Relaxed structures: Sr2OsO6

In Sr2OsO6, every Sr atom was replaced by Ca or Ba. Each began in the structure of Sr2OsO6, and the atoms and the lattice relaxed within its symmetry.

Sr2OsO6 (P-3), relaxed in PBEsol (our DFT code):
{"group": "P-3", "cell": {"a": 5.456, "c": 4.336}, "sites": [["O", "6g", 0.1321, 0.8095, 0.2401], ["Os", "1a", 0, 0, 0], ["Sr", "2d", "1/3", "2/3", 0.714]]}

Sr2OsO6 (P-3), relaxed in LDA (VASP):
{"group": "P-3", "cell": {"a": 5.412, "c": 4.265}, "sites": [["O", "6g", 0.1366, 0.8102, 0.2446], ["Os", "1a", 0, 0, 0], ["Sr", "2d", "1/3", "2/3", 0.7164]]}

Sr2OsO6 (P-3), relaxed in r2SCAN+D3(BJ) (our DFT code):
{"group": "P-3", "cell": {"a": 5.456, "c": 4.359}, "sites": [["O", "6g", 0.1431, 0.8205, 0.238], ["Os", "1a", 0, 0, 0], ["Sr", "2d", "1/3", "2/3", 0.7141]]}

Sr2OsO6 (P-3), relaxed in HSE06 (VASP):
{"group": "P-3", "cell": {"a": 5.499, "c": 4.408}, "sites": [["O", "6g", 0.131, 0.8117, 0.2348], ["Os", "1a", 0, 0, 0], ["Sr", "2d", "1/3", "2/3", 0.7112]]}

Ca2OsO6 (P-3), relaxed in PBEsol (our DFT code):
{"group": "P-3", "cell": {"a": 5.332, "c": 4.213}, "sites": [["Ca", "2d", "1/3", "2/3", 0.6812], ["O", "6g", 0.0931, 0.7698, 0.2457], ["Os", "1a", 0, 0, 0]]}

Ca2OsO6 (P-3), relaxed in LDA (VASP):
{"group": "P-3", "cell": {"a": 5.283, "c": 4.125}, "sites": [["Ca", "2d", "1/3", "2/3", 0.6903], ["O", "6g", 0.0981, 0.7696, 0.2505], ["Os", "1a", 0, 0, 0]]}

Ca2OsO6 (P-3), relaxed in r2SCAN+D3(BJ) (our DFT code):
{"group": "P-3", "cell": {"a": 5.328, "c": 4.208}, "sites": [["Ca", "2d", "1/3", "2/3", 0.6884], ["O", "6g", 0.097, 0.7728, 0.2441], ["Os", "1a", 0, 0, 0]]}

Ca2OsO6 (P-3), relaxed in HSE06 (VASP):
{"group": "P-3", "cell": {"a": 5.377, "c": 4.282}, "sites": [["Ca", "2d", "1/3", "2/3", 0.6736], ["O", "6g", 0.0892, 0.7703, 0.2407], ["Os", "1a", 0, 0, 0]]}

Ba2OsO6 (P-3m1), relaxed in r2SCAN (our DFT code):
{"group": "P-3m1", "cell": {"a": 5.689, "c": 4.588}, "sites": [["Ba", "2d", "1/3", "2/3", 0.7186], ["O", "6i", 0.1553, 0.3106, 0.2273], ["Os", "1a", 0, 0, 0]]}

Ba2OsO6 (P-3m1), relaxed in PBEsol (our DFT code):
{"group": "P-3m1", "cell": {"a": 5.64, "c": 4.53}, "sites": [["Ba", "2d", "1/3", "2/3", 0.7205], ["O", "6i", 0.1568, 0.3136, 0.2308], ["Os", "1a", 0, 0, 0]]}

Ba2OsO6 (P-3m1), relaxed in LDA (VASP):
{"group": "P-3m1", "cell": {"a": 5.598, "c": 4.441}, "sites": [["Ba", "2d", "1/3", "2/3", 0.7212], ["O", "6i", 0.1584, 0.3168, 0.2357], ["Os", "1a", 0, 0, 0]]}

Ba2OsO6 (P-3m1), relaxed in r2SCAN+D3(BJ) (our DFT code):
{"group": "P-3m1", "cell": {"a": 5.671, "c": 4.56}, "sites": [["Ba", "2d", "1/3", "2/3", 0.7189], ["O", "6i", 0.1557, 0.3114, 0.2284], ["Os", "1a", 0, 0, 0]]}

Ba2OsO6 (P-3m1), relaxed in HSE06 (VASP):
{"group": "P-3m1", "cell": {"a": 5.681, "c": 4.616}, "sites": [["Ba", "2d", "1/3", "2/3", 0.7194], ["O", "6i", 0.1553, 0.3106, 0.2254], ["Os", "1a", 0, 0, 0]]}

Ca2OsO6 (P-3), held on the lattice of Sr2OsO6, relaxed in r2SCAN (our DFT code):
{"group": "P-3", "cell": {"a": 5.478, "c": 4.38}, "sites": [["Ca", "2d", "1/3", "2/3", 0.6465], ["O", "6g", 0.0741, 0.764, 0.2385], ["Os", "1a", 0, 0, 0]]}

Ca2OsO6 (P-3), held on the lattice of Sr2OsO6, relaxed in PBEsol (our DFT code):
{"group": "P-3", "cell": {"a": 5.455, "c": 4.336}, "sites": [["Ca", "2d", "1/3", "2/3", 0.6454], ["O", "6g", 0.0739, 0.7624, 0.2416], ["Os", "1a", 0, 0, 0]]}

Ca2OsO6 (P-3), held on the lattice of Sr2OsO6, relaxed in LDA (VASP):
{"group": "P-3", "cell": {"a": 5.412, "c": 4.264}, "sites": [["Ca", "2d", "1/3", "2/3", 0.6516], ["O", "6g", 0.0792, 0.7628, 0.246], ["Os", "1a", 0, 0, 0]]}

Ca2OsO6 (P-3), held on the lattice of Sr2OsO6, relaxed in r2SCAN+D3(BJ) (our DFT code):
{"group": "P-3", "cell": {"a": 5.456, "c": 4.358}, "sites": [["Ca", "2d", "1/3", "2/3", 0.6538], ["O", "6g", 0.0781, 0.7656, 0.2392], ["Os", "1a", 0, 0, 0]]}

Ca2OsO6 (P-3), held on the lattice of Sr2OsO6, relaxed in HSE06 (VASP):
{"group": "P-3", "cell": {"a": 5.5, "c": 4.408}, "sites": [["Ca", "2d", "1/3", "2/3", 0.6341], ["O", "6g", 0.0671, 0.761, 0.2365], ["Os", "1a", 0, 0, 0]]}
